Relaxed structures from a DFT study of the I2 stacking fault on (0001) in a random wurtzite Al0.5In0.5N alloy

They can include metastable forms and reference structures, such as a clean host or a free molecule. Learned potentials proposed many of the starting structures, and made any amorphous part.

The alloy (36 Al, 36 In and 72 N atoms), relaxed in r2SCAN:
144
Lattice="9.9595 -5.7501 0 0 11.5003 0 0 1.9167 16.0974" pbc="T T T"
Al 6.645 3.783 0.172
Al 6.656 -1.899 0.349
Al 5.004 0.876 0.35
In 8.272 0.897 0.279
In 3.328 3.782 0.259
In 9.956 3.827 0.328
In 8.292 6.726 0.283
In 5.056 6.802 0.287
Al 9.869 -1.984 0.361
Al 3.364 -1.769 0.394
Al 1.652 0.914 0.421
In 1.589 6.795 0.36
N 6.749 3.805 2.055
N 5.056 0.747 2.248
N 9.733 -2.047 2.316
N 6.65 -1.894 2.322
N 1.402 0.819 2.336
N 3.324 9.834 2.306
N 8.538 0.82 2.436
N 3.315 3.836 2.376
N 5.173 6.911 2.437
N 8.252 6.866 2.407
N 1.537 6.843 2.472
N 0.15 9.44 2.471
Al 5.009 -1.012 2.949
In 3.283 1.773 2.896
In 6.721 1.865 2.938
In 5.091 4.833 2.933
Al 9.868 -3.865 2.969
Al 8.243 -0.992 2.991
In 1.53 4.792 2.975
In 8.369 4.825 3.024
Al 6.732 7.79 3.023
Al 1.652 10.503 2.993
Al 0.003 7.657 3.135
In 3.326 7.809 3.053
N 9.825 -3.919 4.889
N 4.945 -1.195 4.923
N 8.081 -0.847 4.932
N 6.845 7.762 4.935
N 1.668 10.338 4.91
N 3.325 1.866 5.006
N 6.801 1.872 5.047
N 5.111 4.819 5.036
N 9.91 1.944 5.09
N 8.506 4.893 5.146
N 1.612 5.001 5.11
N 3.171 7.755 5.209
Al 6.616 -1.956 5.567
In 9.841 -1.906 5.61
Al 8.301 0.955 5.643
Al 3.26 9.585 5.644
In 1.602 0.853 5.68
In 5.049 0.871 5.71
In 3.342 3.871 5.681
Al 8.312 6.717 5.66
Al 1.586 6.797 5.683
In 5.05 6.818 5.705
Al 0.054 9.597 5.659
In 6.783 3.827 5.845
N 6.568 -2.165 7.478
N 8.113 1.027 7.562
N 8.168 6.587 7.612
N 1.602 6.73 7.563
N 3.144 9.738 7.559
N 0.005 9.83 7.586
N 9.931 -1.978 7.717
N 1.843 0.911 7.828
N 3.556 3.768 7.818
N 5.028 1.168 7.871
N 5.13 6.599 7.86
N 6.724 3.818 7.991
In 8.173 -0.994 8.349
In 4.982 -0.938 8.315
In 9.878 2.038 8.311
Al 6.685 7.589 8.298
In 3.324 7.718 8.318
Al 1.614 10.586 8.327
In 9.933 -3.951 8.449
Al 6.678 1.944 8.43
Al 3.367 1.962 8.38
In 1.729 4.759 8.351
Al 5.083 4.761 8.403
Al 8.333 4.798 8.359
N 6.845 7.727 10.208
N 3.146 2.038 10.263
N 8.466 4.677 10.31
N 4.998 4.822 10.268
N 1.465 10.498 10.267
N 6.879 1.787 10.36
N 8.152 -1.121 10.502
N 5.148 -0.826 10.452
N 9.934 2.084 10.472
N 1.606 4.635 10.489
N 3.136 7.853 10.481
N 9.931 -3.899 10.619
In 3.241 0.017 10.932
In 9.87 0.027 11.046
Al 1.602 2.834 11.036
In 5.031 2.812 10.98
In 6.741 5.734 11.035
Al 9.912 5.697 11.04
Al 1.543 8.736 11.021
Al 8.308 -2.937 11.084
Al 6.728 -0.018 11.084
Al 8.321 2.871 11.069
In 3.301 5.784 11.11
In 5.076 8.635 11.073
N 1.668 2.884 12.907
N 1.451 8.803 12.924
N 8.139 -3.029 13.023
N 6.819 -0.112 12.999
N 3.335 0.042 13.042
N 9.717 5.655 12.966
N 5.176 2.938 13.109
N 8.224 2.855 13.07
N 9.778 0.1 13.164
N 6.631 5.7 13.216
N 5.167 8.536 13.244
N 3.473 5.899 13.27
Al 9.81 3.845 13.604
Al 6.709 -1.918 13.7
In 9.897 -1.936 13.732
In 1.546 0.917 13.734
Al 8.213 6.648 13.683
In 3.31 9.562 13.733
In 5.1 0.913 13.797
Al 8.24 0.949 13.753
In 3.366 3.796 13.808
Al 6.667 3.844 13.76
Al 5.102 6.709 13.803
In 1.578 6.819 13.77
N 9.893 3.846 15.47
N 6.692 -1.676 15.586
N 8.178 6.635 15.59
N 8.262 0.77 15.703
N 6.467 3.852 15.699
N 5.125 6.673 15.692
N 1.788 1.058 15.876
N 0.194 3.876 15.88
N 1.455 6.646 15.915
N 3.306 9.841 15.88
N 5.045 0.947 15.953
N 3.329 3.576 15.98

The alloy (36 Al, 36 In and 72 N atoms), relaxed in r2SCAN:
144
Lattice="9.9595 -5.7501 0 0 11.5003 0 1.6599 -0.9584 16.1079" pbc="T T T"
Al 6.636 3.794 0.172
In 8.29 -4.772 0.289
Al 6.661 -1.909 0.344
Al 5.001 0.88 0.349
In 8.279 0.89 0.267
In 3.33 3.778 0.253
In 9.965 3.838 0.315
In 5.062 6.795 0.291
Al 9.872 -1.991 0.357
Al 3.368 -1.767 0.388
Al 1.654 0.912 0.412
In 1.593 6.789 0.356
N 6.735 3.824 2.057
N 9.734 -2.048 2.311
N 6.652 -1.894 2.317
N 3.32 -1.663 2.298
N 1.399 0.818 2.327
N 5.046 0.753 2.252
N 8.251 -4.632 2.414
N 8.536 0.82 2.427
N 3.315 3.838 2.362
N 5.176 6.908 2.436
N 10.108 3.692 2.46
N 1.535 6.84 2.467
Al 5.007 -1.014 2.94
In 3.271 1.783 2.898
In 6.723 1.874 2.92
Al 9.87 -3.863 2.968
Al 6.729 -3.705 3.025
Al 8.246 -0.99 2.987
In 1.534 4.787 2.972
In 5.075 4.835 2.952
In 8.37 4.823 3.024
In 3.326 7.809 3.037
Al 1.648 10.503 2.989
Al 9.961 1.909 3.124
N 9.829 -3.915 4.888
N 6.837 -3.726 4.937
N 4.942 -1.202 4.914
N 8.087 -0.838 4.931
N 1.661 10.335 4.906
N 3.303 1.884 5.006
N 6.804 1.894 5.034
N 9.909 1.947 5.078
N 5.073 4.825 5.055
N 1.619 4.995 5.1
N 8.509 4.893 5.153
N 3.172 7.75 5.186
Al 8.307 -4.771 5.639
Al 6.624 -1.939 5.572
In 9.851 -1.9 5.613
In 5.042 0.874 5.647
Al 8.3 0.97 5.637
Al 3.249 9.572 5.632
In 1.601 0.842 5.689
Al 10.016 3.837 5.673
In 3.324 3.867 5.749
Al 1.587 6.795 5.656
In 5.046 6.826 5.714
In 6.762 3.853 5.837
N 6.595 -2.113 7.497
N 3.123 -1.798 7.54
N 1.603 6.726 7.518
N 8.104 1.054 7.56
N 9.969 4.059 7.622
N 8.149 6.613 7.567
N 9.969 -1.985 7.722
N 1.844 0.877 7.841
N 5.016 1.164 7.78
N 3.527 3.751 7.91
N 5.135 6.625 7.876
N 6.681 3.88 7.988
In 4.94 -0.923 8.262
Al 6.621 1.993 8.344
In 9.896 1.991 8.34
Al 8.324 4.836 8.313
Al 6.695 7.631 8.288
In 3.303 7.696 8.323
In 9.922 -3.98 8.402
In 8.237 -0.963 8.367
Al 1.639 -0.943 8.375
Al 3.383 1.899 8.398
In 1.713 4.811 8.413
Al 5.035 4.804 8.47
N 6.861 -3.677 10.203
N 6.671 1.92 10.219
N 8.499 4.852 10.219
N 3.281 1.741 10.293
N 4.82 -0.873 10.39
N 4.804 4.97 10.371
N 1.63 10.468 10.371
N 9.837 -4.02 10.542
N 8.517 -1.079 10.531
N 10.087 1.778 10.503
N 3.129 7.637 10.486
N 1.647 4.951 10.56
Al 3.232 -0.041 10.959
In 1.612 2.864 11.039
In 4.942 2.9 11.03
In 6.721 5.799 10.997
In 4.986 8.597 10.955
Al 8.392 -2.921 11.071
In 6.68 -0.038 11.057
In 8.351 2.88 11.081
Al 9.986 5.66 11.051
Al 3.229 5.84 11.075
Al 1.602 8.603 11.068
Al 9.989 -0.023 11.171
N 3.293 0.025 12.845
N 8.474 -3.013 12.99
N 9.81 5.569 13.001
N 3.137 5.913 12.972
N 1.428 8.561 12.997
N 5.044 -2.842 13.062
N 9.894 -0.03 13.145
N 6.829 0.079 13.172
N 8.284 2.825 13.249
N 1.487 2.955 13.157
N 5.126 3.017 13.203
N 6.824 5.661 13.185
Al 1.53 6.73 13.627
Al 8.371 -4.816 13.68
In 1.581 0.924 13.738
Al 9.873 3.772 13.704
In 3.241 9.554 13.709
In 6.792 -1.956 13.823
Al 9.908 -1.947 13.757
In 4.993 0.927 13.794
Al 8.329 0.974 13.805
Al 6.747 3.835 13.779
In 3.241 3.926 13.777
In 4.99 6.683 13.76
N 1.602 6.729 15.49
N 8.351 -4.563 15.574
N 9.832 3.764 15.609
N 9.926 -2.119 15.707
N 8.131 0.982 15.735
N 6.771 3.802 15.672
N 3.459 -1.813 15.861
N 1.853 0.993 15.883
N 3.117 3.764 15.92
N 4.975 6.962 15.901
N 6.714 -1.927 15.973
N 4.984 0.702 15.971

The alloy (36 Al, 36 In and 72 N atoms), relaxed in r2SCAN:
144
Lattice="9.9595 -5.7501 0 0 11.5003 0 -1.6599 -0.9584 16.0977" pbc="T T T"
In 3.321 3.779 0.25
Al 6.645 3.789 0.168
In 8.302 -4.766 0.288
Al 6.664 -1.902 0.348
Al 5.005 0.873 0.346
In 8.275 0.894 0.276
In 5.064 6.802 0.288
In -0.009 9.595 0.332
Al 9.873 -1.986 0.362
Al 3.369 -1.766 0.393
Al 1.656 0.914 0.425
In 1.584 6.798 0.362
N 6.755 3.811 2.049
N 5.054 0.743 2.243
N 6.654 -1.895 2.319
N 3.327 -1.662 2.306
N 1.404 0.824 2.345
N -0.223 3.704 2.32
N 8.256 -4.631 2.411
N 8.539 0.818 2.436
N 3.308 3.839 2.363
N 5.177 6.907 2.44
N 1.535 6.843 2.476
N 0.148 9.445 2.473
Al 5.015 -1.015 2.95
In 3.292 1.783 2.896
In 6.719 1.867 2.921
In 5.086 4.823 2.923
Al 6.734 -3.707 3.024
Al 1.653 -0.998 2.994
Al 8.244 -0.993 2.994
Al -0.092 1.891 2.978
In 1.533 4.793 2.986
In 8.367 4.828 3.029
In 3.326 7.81 3.042
Al 0.002 7.661 3.134
N 6.844 -3.738 4.935
N 1.666 -1.165 4.914
N 4.954 -1.207 4.924
N 8.078 -0.85 4.938
N -0.143 1.841 4.902
N 3.343 1.883 5.004
N 6.792 1.872 5.025
N 5.102 4.793 5.024
N 1.617 5.008 5.124
N -0.053 7.7 5.09
N 8.502 4.896 5.152
N 3.174 7.755 5.198
Al 6.621 -1.966 5.592
Al 3.268 -1.917 5.638
In 1.616 0.864 5.639
Al 8.289 0.963 5.625
In -0.116 3.86 5.623
Al 8.298 -4.782 5.667
In 5.054 0.853 5.702
In 3.339 3.876 5.727
Al 1.587 6.812 5.682
In 5.051 6.795 5.665
Al 0.046 9.602 5.671
In 6.78 3.818 5.841
N 6.59 -2.185 7.524
N 3.156 -1.763 7.548
N 8.084 1.05 7.527
N 8.137 -4.914 7.62
N 1.608 6.774 7.565
N -0.016 9.841 7.614
N -0.031 3.803 7.739
N 1.862 0.931 7.775
N 5.125 6.54 7.797
N 5.029 1.117 7.855
N 3.533 3.777 7.886
N 6.714 3.796 7.983
Al 6.628 -3.962 8.326
Al 1.631 -0.884 8.28
In 3.381 7.708 8.278
In -0.116 7.775 8.299
In 4.988 -0.98 8.366
In 8.181 -0.93 8.355
In -0.018 1.79 8.357
Al 3.392 1.936 8.37
Al 6.644 1.929 8.427
Al 5.098 4.743 8.435
In 1.702 4.821 8.392
Al 8.291 4.811 8.385
N 1.491 -0.866 10.182
N 3.318 1.937 10.245
N 6.532 -3.98 10.276
N 5.151 4.839 10.317
N 6.779 1.774 10.356
N 8.29 4.761 10.374
N 3.496 7.827 10.43
N 5.211 -1.089 10.52
N 8.268 -0.79 10.508
N -0.055 1.739 10.488
N 1.469 4.99 10.539
N -0.213 7.651 10.461
In 8.204 -2.865 11.022
Al -0.06 -0.069 10.974
In 3.338 -0.061 10.992
Al 8.217 2.869 11.026
Al 6.674 5.709 10.998
In 1.608 8.651 10.963
Al 5.105 -2.926 11.051
Al 6.665 -0.003 11.134
In 5.051 2.84 11.066
In 1.627 2.904 11.109
In 3.403 5.792 11.103
Al -0.129 5.862 11.082
N 0.011 -0.025 12.856
N 5.195 -3.02 12.974
N 8.044 2.815 12.959
N 6.508 5.61 12.967
N -0.213 5.929 12.977
N 8.126 -2.79 13.142
N 6.571 -0.018 13.114
N 3.512 0.062 13.119
N 1.701 8.671 13.068
N 4.965 2.823 13.238
N 1.808 3.01 13.271
N 3.511 5.662 13.267
Al 8.148 0.994 13.621
In 8.258 -4.824 13.716
Al 6.548 3.793 13.672
Al 5.07 6.695 13.692
In -0.105 9.531 13.734
In 3.482 -1.972 13.789
Al 6.596 -1.939 13.75
In 1.692 0.903 13.801
Al 5.004 0.969 13.778
Al 3.434 3.83 13.81
In -0.085 3.936 13.773
In 1.656 6.689 13.756
N 8.23 0.992 15.485
N 5.042 -4.554 15.581
N 6.513 3.777 15.582
N 6.609 -2.11 15.7
N 4.807 0.977 15.71
N 3.458 3.797 15.697
N 3.396 -1.931 15.947
N 0.13 -1.815 15.877
N -1.456 1 15.87
N -0.209 3.774 15.915
N 1.649 6.965 15.899
N 1.667 0.697 15.975

The alloy (36 Al, 36 In and 72 N atoms), relaxed in r2SCAN:
144
Lattice="9.9595 -5.7501 0 0 11.5003 0 1.6599 0.9584 16.0896" pbc="T T T"
Al 6.618 3.776 0.163
Al 6.642 -1.923 0.34
In 8.237 0.87 0.305
In 3.316 3.79 0.26
In 9.93 3.832 0.304
In 8.255 6.713 0.271
In 1.57 6.785 0.326
In 5.011 6.77 0.314
Al 9.863 -1.999 0.383
Al 3.364 -1.761 0.414
Al 1.649 0.919 0.443
Al 5.004 0.868 0.354
N 6.729 3.812 2.048
N 9.731 -2.042 2.33
N 6.645 -1.901 2.321
N 5.059 0.739 2.252
N 3.327 9.835 2.321
N 1.406 0.827 2.359
N 3.313 3.845 2.374
N 8.245 6.865 2.402
N 8.524 0.819 2.451
N 10.102 3.695 2.452
N 1.531 6.839 2.45
N 5.163 6.895 2.452
In 3.292 1.782 2.898
In 6.712 1.871 2.941
Al 9.862 -3.859 2.969
Al 5.01 -1.017 2.961
Al 8.238 -0.995 2.997
In 1.529 4.794 2.985
In 5.08 4.826 2.972
In 8.366 4.824 3.015
In 3.316 7.804 3.047
Al 6.723 7.786 3.021
Al 1.648 10.501 2.988
Al 9.959 1.912 3.114
N 9.821 -3.9 4.891
N 4.945 -1.2 4.94
N 8.079 -0.84 4.936
N 6.837 7.765 4.931
N 1.665 10.329 4.908
N 3.337 1.873 5.013
N 6.789 1.882 5.048
N 9.908 1.955 5.064
N 5.092 4.815 5.08
N 8.513 4.902 5.14
N 1.616 4.998 5.12
N 3.175 7.747 5.2
Al 6.627 -1.955 5.574
In 9.836 -1.89 5.632
In 1.602 0.852 5.645
Al 8.305 0.975 5.625
Al 8.308 6.731 5.645
Al 3.252 9.572 5.645
In 5.051 0.862 5.723
Al 10.013 3.845 5.666
In 3.328 3.859 5.74
Al 1.576 6.807 5.659
In 5.055 6.823 5.725
In 6.796 3.839 5.843
N 6.611 -2.157 7.485
N 8.122 1.081 7.528
N 1.573 6.761 7.52
N 9.961 4.086 7.606
N 8.17 6.622 7.579
N 3.125 9.701 7.565
N 9.919 -1.936 7.754
N 1.841 0.902 7.783
N 5.038 1.122 7.902
N 3.532 3.736 7.906
N 5.154 6.598 7.894
N 6.749 3.845 7.987
In 4.972 -1.016 8.301
Al 6.718 7.609 8.328
In 3.306 7.666 8.315
Al 1.619 10.598 8.329
In 9.945 -3.941 8.392
In 8.169 -0.901 8.354
Al 3.357 1.882 8.411
Al 6.684 1.971 8.399
In 9.878 2.042 8.357
Al 5.102 4.742 8.422
In 1.707 4.831 8.362
Al 8.35 4.872 8.353
N 3.139 1.744 10.301
N 6.87 1.847 10.29
N 5.047 4.758 10.277
N 8.512 4.957 10.294
N 6.91 7.76 10.269
N 1.488 10.596 10.266
N 5.122 -1.195 10.428
N 9.97 -3.947 10.526
N 8.133 -0.788 10.506
N 9.929 2.008 10.533
N 1.592 5.012 10.487
N 3.132 7.537 10.458
In 5.046 0.898 10.929
Al 6.729 -1.961 11.022
Al 1.58 0.879 10.998
In 3.297 3.797 10.969
In 6.807 3.859 11.011
Al 9.948 3.899 11.022
In 5.072 6.753 10.988
In 3.211 9.576 11.025
In 9.881 -1.886 11.081
Al 8.36 1.021 11.105
Al 8.369 6.731 11.05
Al 1.536 6.774 11.113
N 6.805 -2.051 12.912
N 1.457 0.829 12.923
N 5.025 0.889 13.05
N 9.911 3.865 12.99
N 8.312 6.731 13.022
N 1.434 6.786 13.035
N 8.462 1.095 13.052
N 3.348 3.785 13.087
N 3.11 9.436 13.143
N 9.796 -1.802 13.214
N 6.871 3.93 13.175
N 5.163 6.581 13.159
Al 9.866 5.703 13.608
Al 1.491 8.617 13.636
Al 8.309 -2.886 13.682
Al 8.367 2.908 13.718
In 3.227 5.802 13.716
Al 6.772 5.76 13.714
In 5.002 8.64 13.736
In 6.784 -0.066 13.755
In 3.247 -0.022 13.766
Al 9.918 0.019 13.759
In 1.591 2.83 13.756
In 5.104 2.859 13.822
N 11.495 2.873 15.498
N 9.795 5.664 15.531
N 8.283 -2.674 15.577
N 6.768 5.708 15.621
N 9.928 -0.21 15.707
N 8.121 2.884 15.67
N 6.703 -0.016 15.928
N 3.444 0.105 15.907
N 1.83 2.898 15.908
N 3.096 5.668 15.882
N 4.956 8.9 15.884
N 4.994 2.625 16.001

The alloy (36 Al, 36 In and 72 N atoms), relaxed in r2SCAN:
144
Lattice="9.9595 -5.7501 0 0 11.5003 0 -1.6599 0.9584 16.0995" pbc="T T T"
Al 6.617 3.798 0.196
Al 6.668 -1.901 0.344
In 8.284 0.876 0.259
In 3.327 3.764 0.253
In 8.276 6.718 0.304
In 5.034 6.805 0.279
In 0.01 9.571 0.29
Al 9.882 -2.008 0.373
Al 3.364 -1.762 0.395
Al 1.654 0.905 0.404
Al 5.009 0.877 0.382
In 1.608 6.759 0.357
N 6.722 3.827 2.073
N 6.654 -1.889 2.318
N 3.32 -1.665 2.303
N 5.051 0.749 2.272
N 1.402 0.816 2.329
N -0.222 3.702 2.321
N 8.25 -4.634 2.425
N 8.537 0.818 2.42
N 3.311 3.836 2.365
N 5.167 6.912 2.426
N 0.151 9.439 2.441
N 1.542 6.83 2.47
In 3.277 1.778 2.901
In 6.724 1.871 2.924
Al 6.726 -3.707 3.018
Al 5.008 -1.014 2.951
Al 8.248 -0.991 2.99
Al -0.091 1.888 2.973
In 1.531 4.781 2.993
In 5.067 4.843 2.959
In 8.375 4.82 3.017
In 3.324 7.81 3.047
Al 1.647 10.499 2.987
Al 0.004 7.658 3.11
N 6.837 -3.731 4.928
N 4.943 -1.202 4.925
N 8.085 -0.84 4.931
N -0.132 1.847 4.898
N 1.662 10.332 4.907
N 3.325 1.873 5.01
N 6.796 1.879 5.034
N 5.085 4.823 5.063
N 8.515 4.9 5.145
N 1.612 4.991 5.124
N -0.053 7.702 5.059
N 3.174 7.748 5.198
Al 8.305 -4.769 5.645
Al 6.623 -1.951 5.569
Al 8.305 0.973 5.625
In -0.126 3.856 5.647
Al 3.253 9.575 5.64
In 1.604 0.848 5.666
In 5.049 0.865 5.695
In 3.333 3.859 5.736
Al 1.575 6.803 5.654
In 5.057 6.825 5.722
Al 0.052 9.588 5.67
In 6.784 3.839 5.824
N 6.594 -2.148 7.481
N 8.116 1.069 7.531
N 1.574 6.751 7.514
N 3.128 -1.79 7.554
N 8.152 6.621 7.585
N -0.002 9.817 7.614
N 1.848 0.899 7.81
N -0.043 3.802 7.774
N 5.029 1.139 7.858
N 3.541 3.743 7.894
N 5.15 6.605 7.883
N 6.726 3.845 7.966
In 4.965 -0.975 8.295
Al 1.619 -0.917 8.332
Al 8.327 4.852 8.334
Al 6.696 7.624 8.333
In 3.307 7.677 8.29
In 8.156 -0.917 8.364
In -0.023 1.787 8.393
Al 3.375 1.901 8.416
Al 6.663 1.973 8.377
In 1.722 4.819 8.356
Al 5.093 4.758 8.426
In -0.082 7.759 8.368
N 6.867 -3.704 10.286
N 3.174 1.784 10.313
N 6.841 1.849 10.258
N 5.033 4.805 10.285
N 8.474 4.908 10.263
N 1.488 10.566 10.273
N 5.114 -1.101 10.411
N 3.132 7.573 10.419
N 8.134 -0.835 10.524
N -0.01 1.726 10.537
N 1.617 4.973 10.474
N -0.028 7.672 10.562
Al 1.622 0.87 10.964
In -0.058 3.804 11.023
In 6.757 3.849 11.027
Al 8.304 6.683 11
In 5.037 6.794 11.037
Al -0.04 9.594 10.964
In 3.247 9.597 11.028
Al 6.666 -1.91 11.062
In 5.052 0.953 11.051
Al 8.291 0.982 11.079
In 3.322 3.826 11.063
Al 1.608 6.728 11.105
N 1.712 0.865 12.855
N 8.043 6.583 12.912
N -0.213 9.468 12.87
N 6.483 -1.815 12.988
N 8.1 1.033 12.997
N 1.815 6.597 13.023
N 0.009 3.775 13.14
N 3.452 9.496 13.136
N 5.159 1.113 13.232
N 3.531 3.928 13.217
N 6.6 3.856 13.209
N 5.001 6.764 13.23
Al 8.189 2.864 13.615
In 8.191 -2.918 13.745
Al 5.013 -2.842 13.719
Al 6.626 -0.006 13.726
Al 6.546 5.712 13.711
In -0.077 5.794 13.732
Al 3.413 5.778 13.726
In 1.605 8.63 13.715
In -0.071 11.472 13.657
In 3.42 -0.003 13.821
In 1.762 2.804 13.792
Al 5.034 2.929 13.815
N 8.268 2.861 15.476
N 5.024 -2.641 15.607
N 3.433 5.723 15.634
N 6.498 5.669 15.617
N 6.645 -0.224 15.682
N 4.808 2.903 15.747
N 0.142 0.101 15.824
N -1.485 2.894 15.894
N -0.202 5.658 15.889
N 1.631 8.899 15.866
N 3.387 -0.001 15.974
N 1.683 2.603 15.977

The alloy (36 Al, 36 In and 72 N atoms), relaxed in r2SCAN:
144
Lattice="9.9595 -5.7501 0 0 11.5003 0 0 -1.9167 16.0926" pbc="T T T"
Al 6.641 3.773 0.184
In 8.286 -4.783 0.261
In 8.272 0.863 0.268
In 3.343 3.787 0.292
In 9.956 3.831 0.345
In 1.598 6.765 0.326
In 5.035 6.798 0.283
Al 9.869 -2.01 0.369
Al 6.65 -1.912 0.353
Al 3.362 -1.76 0.409
Al 1.653 0.921 0.41
Al 5.006 0.878 0.359
N 6.738 3.807 2.064
N 9.732 -2.052 2.316
N 6.648 -1.896 2.324
N 3.323 -1.667 2.318
N 5.054 0.746 2.255
N 1.4 0.826 2.333
N 8.252 -4.635 2.394
N 8.535 0.811 2.427
N 3.319 3.841 2.4
N 1.538 6.833 2.45
N 5.169 6.905 2.43
N 0.149 9.443 2.48
In 3.284 1.775 2.903
In 6.723 1.861 2.931
Al 9.865 -3.863 2.97
Al 6.728 -3.713 3.014
Al 1.651 -0.997 2.995
Al 5.008 -1.015 2.954
Al 8.243 -0.996 2.99
In 1.526 4.787 2.982
In 5.089 4.838 2.964
In 8.37 4.827 3.021
In 3.321 7.802 3.049
Al 0.005 7.654 3.115
N 9.824 -3.904 4.891
N 6.839 -3.735 4.926
N 1.667 -1.166 4.916
N 4.944 -1.202 4.93
N 8.083 -0.841 4.929
N 3.333 1.866 5.013
N 6.792 1.878 5.038
N 9.908 1.949 5.065
N 5.095 4.823 5.072
N 8.514 4.903 5.147
N 1.612 4.993 5.115
N 3.174 7.747 5.207
Al 8.307 -4.768 5.648
Al 6.623 -1.952 5.567
Al 3.257 -1.924 5.648
In 9.835 -1.893 5.635
Al 8.303 0.971 5.624
In 1.602 0.852 5.662
In 5.053 0.858 5.713
In 3.332 3.859 5.721
Al 1.574 6.799 5.66
In 5.06 6.825 5.73
Al 0.053 9.593 5.667
In 6.792 3.834 5.833
N 6.597 -2.146 7.477
N 8.111 1.073 7.525
N 1.565 6.739 7.521
N 8.16 -4.873 7.585
N 3.133 -1.791 7.57
N 9.954 4.08 7.612
N 9.916 -1.946 7.756
N 1.844 0.9 7.802
N 5.04 1.122 7.879
N 3.538 3.731 7.881
N 5.152 6.603 7.903
N 6.738 3.844 7.974
Al 6.711 -3.867 8.329
In 4.978 -0.995 8.328
Al 1.615 -0.911 8.333
In 9.867 2.023 8.35
Al 8.33 4.868 8.348
In 3.293 7.67 8.293
In 9.943 -3.948 8.398
In 8.164 -0.911 8.352
Al 3.376 1.887 8.405
Al 6.672 1.972 8.394
Al 5.092 4.737 8.416
In 1.718 4.802 8.363
N 6.893 -3.684 10.273
N 1.474 -0.923 10.272
N 3.18 1.752 10.292
N 6.849 1.859 10.281
N 5.023 4.758 10.269
N 8.472 4.955 10.289
N 3.101 7.547 10.434
N 5.131 -1.144 10.46
N 8.14 -0.801 10.496
N 0.013 1.771 10.539
N 9.905 1.964 10.528
N 1.605 4.949 10.488
In 5.053 6.775 10.925
Al 8.329 -4.755 11.023
In 3.224 -1.919 11.015
Al 1.623 0.877 10.961
In 5.057 0.932 11.026
In 3.317 3.779 11.046
In 6.77 3.864 11.04
Al 9.907 3.868 10.982
Al 6.727 -1.906 11.091
In 9.867 -1.918 11.085
Al 8.309 0.998 11.097
Al 1.529 6.727 11.07
N 1.695 0.902 12.854
N 9.72 3.755 12.904
N 8.127 -4.678 12.954
N 6.802 -1.802 13.046
N 8.252 0.984 13.047
N 1.431 6.573 12.96
N 3.314 -1.974 13.117
N 5.135 6.618 13.058
N 9.744 -1.859 13.231
N 5.2 1.063 13.187
N 3.497 3.693 13.209
N 6.674 3.879 13.226
In 9.889 -5.738 13.663
Al 8.238 -2.894 13.74
Al 6.702 0.025 13.722
Al 9.819 0.001 13.653
Al 8.225 2.832 13.672
In 1.586 2.856 13.743
In 3.294 5.777 13.705
Al 6.676 5.778 13.693
In 1.532 8.579 13.746
In 5.095 -2.888 13.803
In 3.4 0.017 13.805
Al 5.113 2.886 13.77
N 9.889 0.022 15.51
N 6.674 -5.521 15.584
N 8.171 2.779 15.582
N 8.27 -3.11 15.689
N 6.475 0.005 15.677
N 5.124 2.832 15.667
N 0.188 0.034 15.833
N 1.785 -2.773 15.888
N 1.459 2.765 15.9
N 3.298 6.03 15.865
N 5.046 -2.88 15.962
N 3.336 -0.239 15.985
